Relaxed point defects in TlScZrSe5 (Cmcm)

Each is one defect in a periodic cell, named by the atoms that it adds and removes. Nearby atoms may have rearranged, and its site needn't be the most stable one. Unless it was free, the lattice is the bulk crystal's, which may come from another functional.

Zr in place of one Sc atom (Sc11Se60Tl12Zr13, charge +1), relaxed in r2SCAN+rVV10:
96
Lattice="-9.5164 -10.3234 0 -1.9033 10.3234 10.2659 -1.9033 10.3234 -10.2659" pbc="T T T"
Se -9.53 1.869 -9.991
Se -5.711 6.043 -8.887
Tl -7.592 3.161 -7.652
Zr -3.82 7.674 -7.696
Se -1.909 9.66 -7.689
Tl -11.423 3.194 -7.612
Se -9.51 6.047 -6.522
Se -5.707 6.044 -6.519
Se -1.902 6.063 -6.514
Se -9.519 1.885 -5.387
Se -5.713 1.875 -5.388
Se -3.813 12.207 -5.387
Sc -7.618 0.001 -5.133
Sc -5.714 10.325 -5.131
Sc -1.907 10.342 -5.111
Se -9.525 -1.871 -4.889
Se -7.615 8.445 -4.88
Se -3.805 8.452 -4.888
Se -11.431 4.28 -3.744
Se -7.618 4.276 -3.746
Se -3.813 4.274 -3.748
Tl -7.635 -3.151 -2.576
Se -11.425 0.677 -2.561
Se -7.617 0.674 -2.567
Se -3.809 0.668 -2.565
Zr -5.711 2.648 -2.562
Zr -1.917 2.648 -2.57
Zr -9.518 2.656 -2.561
Tl -9.494 7.162 -2.613
Tl -5.7 7.172 -2.575
Tl -1.91 7.168 -2.564
Se -9.525 10.99 -2.566
Se -5.716 10.997 -2.565
Zr -7.623 12.97 -2.56
Zr -3.815 12.979 -2.559
Se -9.517 -6.05 -1.386
Se -11.419 4.28 -1.378
Se -7.607 4.278 -1.378
Se -3.804 4.28 -1.381
Se -5.72 14.6 -1.377
Se -9.522 -1.878 -0.259
Se -5.716 -1.88 -0.266
Se -7.617 8.444 -0.263
Se -3.812 8.445 -0.258
Se -11.436 8.451 -0.273
Sc -7.632 0 -0.001
Sc -3.852 0.001 0.001
Zr -0.006 0 -0.001
Sc -9.483 10.321 -0.002
Sc -5.702 10.323 0.001
Sc -1.909 10.323 0
Se -9.521 1.877 0.258
Se -5.717 1.88 0.263
Se -1.895 1.871 0.275
Se -7.619 12.201 0.266
Se -3.81 12.201 0.259
Se -7.611 -4.278 1.377
Se -9.527 6.042 1.38
Se -5.724 6.045 1.378
Se -1.911 6.042 1.377
Se -3.814 16.373 1.386
Zr -9.517 -2.657 2.558
Zr -5.707 -2.648 2.56
Se -7.615 -0.676 2.564
Se -3.807 -0.667 2.566
Tl -7.634 3.149 2.577
Tl -11.422 3.154 2.565
Tl -3.841 3.161 2.615
Zr -11.414 7.674 2.57
Zr -7.62 7.675 2.562
Zr -3.813 7.666 2.56
Se -5.715 9.648 2.567
Se -1.907 9.645 2.56
Se -9.523 9.655 2.564
Tl -5.697 13.474 2.574
Se -9.518 6.048 3.747
Se -5.713 6.046 3.745
Se -1.901 6.042 3.744
Se -9.526 1.869 4.888
Se -5.717 1.876 4.88
Se -3.805 12.193 4.889
Sc -7.617 -0.004 5.131
Sc -5.713 10.321 5.133
Sc -1.907 10.303 5.11
Se -9.518 -1.886 5.386
Se -7.619 8.447 5.388
Se -3.812 8.437 5.387
Se -11.429 4.259 6.514
Se -7.624 4.276 6.519
Se -3.822 4.276 6.522
Tl -1.906 7.128 7.612
Se -11.422 0.662 7.688
Zr -9.512 2.648 7.696
Tl -5.739 7.161 7.651
Se -7.62 4.278 8.887
Se -3.801 8.453 9.99

Zr in place of one Sc atom (Sc5Se30Tl6Zr7, charge +1), relaxed in HSE06:
48
Lattice="0 0 10.2659 -11.4197 0 0 -5.7098 -10.3234 0" pbc="T T T"
Sc -3.845 -0.003 0
Se -11.428 -8.452 0.247
Se -15.249 -8.467 0.255
Se -7.606 -8.469 0.252
Se -11.418 -4.258 1.382
Se -7.61 -4.255 1.378
Se -3.8 -4.256 1.38
Zr -9.503 -2.644 2.547
Zr -5.703 -2.637 2.541
Tl -13.32 -7.186 2.614
Tl -9.542 -7.189 2.621
Zr -1.901 -2.645 2.551
Se -11.404 -0.661 2.562
Se -7.602 -0.678 2.559
Se -3.781 -0.677 2.56
Tl -5.717 -7.146 2.658
Se -11.413 -4.22 3.73
Se -7.609 -4.226 3.727
Se -3.8 -4.226 3.729
Se -15.239 -8.456 4.914
Se -11.427 -8.455 4.906
Se -7.616 -8.457 4.916
Sc -7.611 -0.001 5.131
Sc -3.811 0 5.134
Sc -0.001 -0.001 5.132
Se -9.514 -1.868 5.347
Se -1.892 -1.869 5.349
Se -5.702 -1.87 5.357
Se -13.332 -6.099 6.536
Se -9.522 -6.098 6.536
Se -5.717 -6.104 6.536
Tl -11.412 -3.178 7.607
Tl -7.593 -3.136 7.645
Tl -3.814 -3.145 7.642
Se -5.725 -9.664 7.7
Se -13.346 -9.647 7.705
Se -9.526 -9.647 7.707
Zr -15.228 -7.681 7.715
Zr -11.426 -7.688 7.721
Zr -7.624 -7.681 7.715
Se -13.325 -6.071 8.885
Se -9.515 -6.072 8.885
Se -5.709 -6.067 8.883
Se -9.53 -1.858 10.012
Se -5.705 -1.877 10.012
Se -1.884 -1.861 10.006
Sc -7.592 -0.003 10.264
Zr -0.011 -0.001 10.264

Zr in place of one Sc atom (Sc5Se30Tl6Zr7, atomic moments summing to 0.6 μB), loosely relaxed in HSE06:
48
Lattice="0 0 10.2659 -11.4197 0 0 -5.7098 -10.3234 0" pbc="T T T"
Se -11.425 -8.447 0.249
Se -15.245 -8.457 0.282
Se -7.607 -8.459 0.278
Se -11.418 -4.248 1.368
Se -7.621 -4.239 1.364
Se -3.794 -4.242 1.365
Zr -9.504 -2.633 2.539
Zr -5.703 -2.635 2.531
Zr -1.904 -2.635 2.542
Tl -13.33 -7.203 2.623
Tl -9.525 -7.207 2.628
Se -11.405 -0.66 2.563
Se -7.597 -0.67 2.56
Se -3.789 -0.669 2.564
Tl -5.715 -7.069 2.784
Se -11.414 -4.227 3.716
Se -7.614 -4.225 3.714
Se -3.8 -4.226 3.715
Se -15.225 -8.486 4.902
Se -11.428 -8.48 4.908
Se -7.63 -8.487 4.906
Sc -11.421 -0.012 5.132
Sc -7.609 -0.03 5.158
Sc -3.814 -0.028 5.16
Se -9.513 -1.89 5.353
Se -5.701 -1.902 5.367
Se -1.892 -1.89 5.354
Se -5.716 -6.146 6.298
Se -13.309 -6.069 6.524
Se -9.541 -6.067 6.526
Tl -11.417 -3.182 7.617
Se -13.383 -9.599 7.704
Se -9.489 -9.602 7.709
Se -5.724 -9.641 7.693
Zr -11.427 -7.697 7.716
Zr -15.302 -7.578 7.699
Zr -7.55 -7.581 7.7
Tl -7.539 -3.308 7.665
Tl -3.889 -3.307 7.668
Se -13.315 -6.036 8.87
Se -9.526 -6.038 8.871
Se -5.712 -6.128 9.073
Se -5.705 -1.872 10.007
Se -1.881 -1.853 10.004
Se -9.528 -1.846 10.005
Sc -13.306 -10.316 10.246
Sc -9.537 -10.32 10.251
Zr -5.714 -10.28 10.264

Zr in place of one Sc atom (Sc5Se30Tl6Zr7, charge +3), relaxed in HSE06:
48
Lattice="0 0 10.2659 -11.4197 0 0 -5.7098 -10.3234 0" pbc="T T T"
Sc -7.547 -0.001 0
Sc -4.248 -0.004 0.009
Se -7.605 -9.08 0.174
Se -11.527 -8.357 0.307
Se -15.128 -8.348 0.331
Se -11.486 -4.085 1.282
Se -3.764 -4.1 1.296
Se -7.628 -4.295 1.41
Zr -9.495 -2.655 2.568
Zr -5.727 -2.653 2.559
Zr -1.917 -2.492 2.581
Se -7.606 -0.686 2.563
Se -11.319 -0.607 2.555
Se -3.873 -0.612 2.567
Tl -9.548 -7.208 2.767
Tl -5.733 -7.158 2.822
Tl -13.314 -7.043 2.772
Se -11.449 -4.237 3.622
Se -3.759 -4.228 3.642
Se -7.604 -4.27 3.753
Se -15.238 -8.437 4.921
Se -11.436 -8.438 4.917
Se -7.624 -8.486 4.955
Sc -11.389 -0.003 5.13
Sc -7.609 -0.004 5.132
Sc -3.845 -0.006 5.142
Se -9.512 -1.894 5.34
Se -1.892 -1.848 5.316
Se -5.71 -1.896 5.351
Se -13.334 -6.062 6.507
Se -9.499 -6.096 6.633
Se -5.773 -6.099 6.633
Tl -11.409 -3.179 7.44
Tl -7.581 -3.276 7.491
Tl -3.808 -3.111 7.518
Se -9.623 -9.712 7.713
Se -5.646 -9.726 7.706
Se -13.352 -9.644 7.702
Zr -7.636 -7.837 7.687
Zr -15.218 -7.67 7.687
Zr -11.452 -7.679 7.712
Se -13.34 -6.032 8.851
Se -9.474 -6.234 8.976
Se -5.772 -6.243 8.975
Se -9.411 -1.971 9.942
Se -5.81 -1.97 9.964
Se -1.889 -1.249 10.096
Zr -16.63 -10.319 10.262

Tl in place of one Se atom (Sc6Se29Tl7Zr6, charge +1), loosely relaxed in r2SCAN+rVV10:
48
Lattice="0 0 10.2659 -11.4197 0 0 -5.7098 -10.3234 0" pbc="T T T"
Sc -7.588 -0.038 0.045
Sc -3.826 -0.04 0.039
Se -15.23 -8.479 0.241
Se -7.63 -8.475 0.238
Se -11.427 -8.46 0.304
Se -11.427 -4.298 1.399
Se -7.61 -4.278 1.414
Se -3.832 -4.274 1.411
Tl -5.724 -7.141 2.104
Zr -9.555 -2.575 2.515
Zr -1.86 -2.576 2.51
Tl -13.341 -7.168 2.612
Tl -9.541 -7.153 2.588
Zr -5.708 -2.599 2.572
Se -11.411 -0.571 2.571
Se -7.606 -0.62 2.602
Se -3.787 -0.619 2.599
Se -11.416 -4.168 3.766
Se -7.72 -4.089 3.772
Se -3.682 -4.081 3.764
Se -11.425 -8.433 4.922
Se -15.251 -8.395 5.023
Se -7.607 -8.394 5.001
Sc -13.317 -10.314 5.175
Sc -5.713 -10.313 5.163
Tl -5.698 -5.998 5.249
Sc -3.806 -0.006 5.173
Se -5.712 -1.861 5.423
Se -9.516 -1.841 5.4
Se -1.892 -1.847 5.419
Se -13.397 -6.068 6.598
Se -9.458 -6.079 6.584
Se -9.613 -9.73 7.747
Se -5.73 -9.715 7.722
Tl -3.78 -3.221 7.749
Tl -11.388 -3.148 7.69
Se -13.264 -9.736 7.751
Zr -15.143 -7.81 7.821
Zr -7.709 -7.81 7.807
Zr -11.424 -7.686 7.75
Tl -7.582 -3.212 7.769
Se -5.715 -6.066 8.254
Se -9.536 -6.073 8.946
Se -13.312 -6.083 8.96
Se -9.501 -1.884 10.013
Se -5.705 -1.91 10.042
Se -1.903 -1.89 10.005
Sc -11.423 -0.054 10.246

Tl in place of one Se atom (Sc6Se29Tl7Zr6, charge +3), relaxed in r2SCAN+rVV10:
48
Lattice="0 0 10.2659 -11.4197 0 0 -5.7098 -10.3234 0" pbc="T T T"
Sc -7.626 -0.015 0.013
Sc -3.794 -0.019 0.011
Se -15.209 -8.476 0.235
Se -11.424 -8.491 0.209
Se -7.643 -8.475 0.236
Se -7.693 -4.382 1.402
Se -3.71 -4.395 1.423
Se -11.41 -4.269 1.442
Zr -5.706 -2.713 2.211
Tl -13.302 -7.14 2.416
Tl -9.575 -7.125 2.444
Tl -5.722 -7.082 2.351
Zr -1.893 -2.652 2.6
Zr -9.514 -2.639 2.587
Se -11.408 -0.666 2.578
Se -7.483 -0.734 2.609
Se -3.899 -0.743 2.605
Se -11.41 -4.25 3.81
Se -7.535 -4.17 3.762
Se -3.89 -4.173 3.779
Se -15.384 -8.275 4.819
Se -7.453 -8.273 4.829
Se -11.412 -8.602 4.9
Sc -13.609 -10.006 5.037
Sc -9.212 -10.015 5.036
Sc -11.412 -0.014 5.125
Se -9.404 -1.815 5.401
Se -1.989 -1.823 5.409
Tl -5.702 -1.741 6.264
Se -13.305 -6.122 6.496
Se -9.532 -6.097 6.507
Se -5.692 -6.024 6.581
Se -13.351 -9.721 7.658
Se -9.521 -9.73 7.652
Se -5.721 -9.651 7.695
Zr -15.234 -7.67 7.73
Zr -11.419 -7.734 7.698
Zr -7.592 -7.664 7.73
Tl -11.41 -3.104 7.679
Tl -7.895 -3.403 8.036
Tl -3.528 -3.383 8.066
Se -13.305 -6.052 8.866
Se -9.528 -6.096 8.882
Se -5.71 -6.039 8.947
Se -5.703 -1.922 9.866
Se -9.52 -1.881 10.058
Se -1.882 -1.894 10.07
Sc -5.712 -10.308 10.264

Tl in place of one Se atom (Sc6Se29Tl7Zr6, charge +2, atomic moments summing to 0.6 μB), loosely relaxed in r2SCAN+rVV10:
48
Lattice="0 0 10.2659 -11.4197 0 0 -5.7098 -10.3234 0" pbc="T T T"
Sc -13.316 -10.274 0.027
Sc -9.486 -10.293 0.05
Sc -5.719 -10.241 0.021
Se -11.414 -8.435 0.227
Se -7.64 -8.419 0.248
Se -15.21 -8.417 0.252
Se -7.709 -4.288 1.116
Se -3.692 -4.387 1.359
Se -11.396 -4.264 1.388
Zr -5.743 -2.775 2.184
Tl -13.283 -7.111 2.437
Tl -5.768 -6.962 2.412
Tl -9.514 -7.041 2.487
Zr -9.44 -2.683 2.548
Zr -1.869 -2.646 2.564
Se -3.9 -0.783 2.618
Se -11.371 -0.697 2.574
Se -7.467 -0.736 2.619
Se -3.844 -4.212 3.721
Se -11.382 -4.269 3.754
Se -7.454 -4.193 3.799
Se -7.528 -8.374 4.835
Se -15.383 -8.288 4.806
Se -11.398 -8.573 4.865
Sc -9.301 -10.135 5.098
Sc -13.572 -9.984 5.058
Sc -11.418 -0.011 5.112
Se -1.935 -1.863 5.395
Se -9.38 -1.827 5.368
Tl -6.267 -2.371 5.824
Se -13.313 -6.1 6.463
Se -9.532 -6.112 6.469
Se -5.694 -6.037 6.541
Se -13.356 -9.708 7.664
Se -9.529 -9.714 7.68
Se -5.712 -9.652 7.691
Zr -15.224 -7.664 7.713
Zr -11.432 -7.725 7.666
Zr -7.611 -7.68 7.703
Tl -11.303 -3.099 7.682
Tl -3.58 -3.177 7.925
Tl -7.746 -3.453 8.409
Se -9.559 -6.098 8.838
Se -13.313 -6.022 8.828
Se -5.71 -6.055 8.904
Se -5.669 -1.84 9.898
Se -1.871 -1.848 10.047
Se -9.528 -1.787 10.067

Tl in place of one Se atom (Sc6Se29Tl7Zr6, charge -3), relaxed in r2SCAN+rVV10:
48
Lattice="0 0 10.2659 -11.4197 0 0 -5.7098 -10.3234 0" pbc="T T T"
Sc -13.32 -10.266 0.08
Sc -9.517 -10.263 0.073
Sc -5.712 -10.231 0.056
Se -15.219 -8.401 0.25
Se -11.433 -8.393 0.273
Se -7.637 -8.4 0.258
Se -7.697 -4.337 0.964
Se -3.722 -4.344 0.982
Se -11.423 -4.303 1.344
Zr -5.71 -2.962 2.273
Tl -13.442 -6.881 2.431
Tl -9.277 -6.807 2.466
Tl -5.644 -6.507 2.541
Zr -9.366 -2.765 2.531
Zr -2.05 -2.777 2.547
Se -11.417 -0.836 2.553
Se -7.501 -0.785 2.606
Se -3.897 -0.78 2.609
Se -11.413 -4.361 3.7
Se -7.427 -4.065 4.08
Se -4.001 -4.049 4.095
Se -11.423 -8.573 4.824
Se -15.287 -8.414 4.78
Se -7.555 -8.419 4.793
Sc -13.486 -10.182 5.104
Sc -9.353 -10.181 5.098
Sc -11.415 -0.036 5.065
Se -9.488 -1.844 5.404
Se -1.917 -1.845 5.418
Tl -5.742 -2.326 5.623
Se -13.315 -6.136 6.427
Se -9.515 -6.116 6.437
Se -5.688 -6.201 6.476
Zr -11.428 -7.745 7.638
Se -13.313 -9.731 7.704
Se -9.536 -9.736 7.702
Se -5.719 -9.707 7.695
Zr -15.201 -7.751 7.689
Zr -7.64 -7.746 7.673
Tl -11.403 -3.049 7.689
Tl -7.655 -3.391 8.222
Tl -3.773 -3.377 8.217
Se -9.549 -6.066 8.797
Se -5.733 -6.073 8.838
Se -13.285 -6.013 8.783
Se -5.705 -1.77 9.948
Se -9.524 -1.775 10.04
Se -1.888 -1.787 10.034

Tl in place of one Se atom (Sc6Se29Tl7Zr6, charge -1), loosely relaxed in r2SCAN+rVV10:
48
Lattice="0 0 10.2659 -11.4197 0 0 -5.7098 -10.3234 0" pbc="T T T"
Sc -13.313 -10.236 0.113
Sc -9.495 -10.243 0.091
Sc -5.707 -10.182 0.073
Se -15.212 -8.368 0.254
Se -11.421 -8.369 0.26
Se -7.644 -8.365 0.253
Se -7.723 -4.303 0.9
Se -3.68 -4.324 0.93
Se -11.404 -4.28 1.335
Zr -5.723 -3.005 2.197
Tl -13.411 -6.905 2.448
Tl -9.278 -6.824 2.476
Tl -5.634 -6.539 2.517
Zr -9.401 -2.758 2.533
Zr -2.03 -2.772 2.533
Se -11.416 -0.813 2.566
Se -7.456 -0.83 2.648
Se -3.938 -0.829 2.622
Se -11.448 -4.359 3.695
Se -7.465 -4.11 4.006
Se -4.033 -4.05 4.04
Se -15.32 -8.394 4.802
Se -7.528 -8.406 4.817
Se -11.417 -8.654 4.858
Sc -13.545 -10.153 5.118
Sc -9.291 -10.177 5.1
Sc -11.418 -0.054 5.075
Se -9.48 -1.859 5.396
Se -1.925 -1.872 5.417
Tl -5.816 -2.428 5.751
Se -13.292 -6.181 6.384
Se -9.543 -6.158 6.402
Se -5.696 -6.102 6.502
Zr -11.425 -7.77 7.625
Se -13.362 -9.722 7.715
Se -9.514 -9.731 7.698
Se -5.718 -9.665 7.697
Zr -15.221 -7.694 7.682
Zr -7.626 -7.7 7.675
Tl -11.388 -3.055 7.687
Tl -7.702 -3.378 8.34
Tl -3.725 -3.357 8.302
Se -13.275 -6.033 8.744
Se -9.586 -6.085 8.766
Se -5.726 -6.117 8.866
Se -5.703 -1.734 9.933
Se -9.536 -1.722 10.068
Se -1.865 -1.747 10.052

Tl in place of one Se atom (Sc6Se29Tl7Zr6, atomic moments summing to 0.6 μB), relaxed in r2SCAN+rVV10:
48
Lattice="0 0 10.2659 -11.4197 0 0 -5.7098 -10.3234 0" pbc="T T T"
Sc -13.325 -10.237 0.105
Sc -9.493 -10.241 0.056
Sc -5.708 -10.188 0.06
Se -15.21 -8.367 0.247
Se -11.426 -8.379 0.252
Se -7.639 -8.362 0.263
Se -3.692 -4.308 0.934
Se -7.739 -4.324 1.101
Se -11.419 -4.276 1.349
Zr -5.673 -2.932 2.183
Tl -13.377 -6.953 2.445
Tl -9.439 -7.005 2.511
Tl -5.58 -6.696 2.483
Zr -2.025 -2.763 2.537
Zr -9.47 -2.696 2.554
Se -11.449 -0.76 2.568
Se -7.469 -0.802 2.638
Se -3.917 -0.776 2.6
Se -11.461 -4.327 3.711
Se -7.534 -4.14 3.869
Se -4.041 -4.067 4.002
Se -15.303 -8.408 4.808
Se -7.482 -8.365 4.797
Se -11.418 -8.641 4.861
Sc -13.527 -10.18 5.12
Sc -9.255 -10.112 5.081
Sc -11.403 -0.062 5.095
Se -9.461 -1.895 5.421
Se -1.957 -1.858 5.418
Tl -5.587 -2.426 5.762
Se -13.311 -6.172 6.399
Se -9.539 -6.13 6.431
Se -5.715 -6.074 6.504
Zr -11.427 -7.751 7.632
Se -13.356 -9.712 7.716
Se -9.516 -9.716 7.68
Se -5.716 -9.672 7.698
Zr -15.231 -7.694 7.674
Zr -7.61 -7.696 7.675
Tl -11.437 -3.095 7.691
Tl -7.76 -3.321 8.246
Tl -3.716 -3.365 8.342
Se -9.55 -6.085 8.795
Se -13.272 -6.036 8.758
Se -5.726 -6.089 8.866
Se -5.722 -1.75 9.912
Se -1.86 -1.753 10.045
Se -9.534 -1.757 10.069

Tl in place of one Se atom (Sc6Se29Tl7Zr6, charge +1), relaxed in HSE06:
48
Lattice="0 0 10.2659 -11.4197 0 0 -5.7098 -10.3234 0" pbc="T T T"
Sc -7.585 -0.035 0.045
Sc -3.83 -0.038 0.038
Se -15.23 -8.493 0.237
Se -7.631 -8.489 0.234
Se -11.427 -8.463 0.282
Se -11.424 -4.26 1.401
Se -7.603 -4.244 1.43
Se -3.835 -4.238 1.428
Tl -5.723 -7.138 2.09
Zr -9.548 -2.563 2.516
Zr -1.862 -2.563 2.515
Tl -13.336 -7.187 2.615
Tl -9.551 -7.171 2.595
Zr -5.706 -2.588 2.578
Se -11.407 -0.571 2.572
Se -7.602 -0.614 2.598
Se -3.789 -0.613 2.591
Se -11.411 -4.137 3.748
Se -7.706 -4.069 3.766
Se -3.692 -4.064 3.761
Se -11.425 -8.438 4.946
Se -7.605 -8.404 5.032
Se -15.253 -8.407 5.051
Sc -13.309 -10.322 5.172
Tl -5.698 -6.007 5.236
Sc -3.816 -0.012 5.169
Sc -0.005 -0.001 5.162
Se -5.713 -1.858 5.401
Se -9.508 -1.837 5.373
Se -1.9 -1.845 5.392
Se -13.394 -6.106 6.614
Se -9.466 -6.115 6.603
Se -9.621 -9.737 7.746
Se -5.732 -9.719 7.726
Tl -3.787 -3.191 7.743
Tl -11.387 -3.111 7.682
Se -13.258 -9.745 7.75
Zr -15.134 -7.822 7.828
Zr -7.721 -7.822 7.815
Zr -11.427 -7.699 7.753
Tl -7.578 -3.185 7.762
Se -5.717 -6.096 8.21
Se -9.543 -6.106 8.946
Se -13.306 -6.111 8.957
Se -9.493 -1.876 10.027
Se -1.908 -1.882 10.021
Se -5.705 -1.9 10.063
Sc -11.421 -0.06 10.251

Tl in place of one Se atom (Sc6Se29Tl7Zr6, atomic moments summing to 0.6 μB), relaxed in HSE06:
48
Lattice="0 0 10.2659 -11.4197 0 0 -5.7098 -10.3234 0" pbc="T T T"
Sc -7.585 -0.042 0.03
Sc -3.832 -0.021 0.035
Se -15.226 -8.495 0.236
Se -7.625 -8.485 0.238
Se -11.439 -8.475 0.3
Se -11.437 -4.248 1.397
Se -7.591 -4.23 1.419
Se -3.83 -4.231 1.421
Tl -5.729 -7.154 2.092
Zr -9.55 -2.564 2.513
Zr -1.862 -2.555 2.517
Tl -13.309 -7.206 2.619
Tl -9.536 -7.105 2.582
Zr -5.704 -2.58 2.575
Se -11.402 -0.567 2.574
Se -7.61 -0.615 2.599
Se -3.786 -0.613 2.592
Se -11.416 -4.135 3.746
Se -7.702 -4.064 3.758
Se -3.695 -4.069 3.755
Se -11.435 -8.45 4.932
Se -15.247 -8.42 5.05
Se -7.596 -8.422 5.011
Sc -9.525 -10.319 5.173
Tl -5.714 -6.025 5.242
Sc -7.595 -0.013 5.193
Sc -0.007 -0.012 5.188
Se -9.508 -1.854 5.383
Se -5.708 -1.867 5.404
Se -1.902 -1.85 5.396
Se -9.489 -6.144 6.391
Se -13.407 -6.079 6.609
Se -9.603 -9.7 7.745
Se -5.761 -9.66 7.729
Tl -11.348 -3.263 7.686
Tl -3.803 -3.185 7.742
Se -13.206 -9.704 7.754
Zr -15.111 -7.837 7.821
Zr -7.792 -7.698 7.811
Zr -11.351 -7.597 7.757
Tl -7.676 -3.377 7.785
Se -5.675 -6.075 8.217
Se -13.313 -6.074 8.949
Se -9.538 -6.159 9.168
Se -9.5 -1.881 10.022
Se -1.908 -1.877 10.02
Se -5.704 -1.901 10.057
Sc -11.428 -0.053 10.232
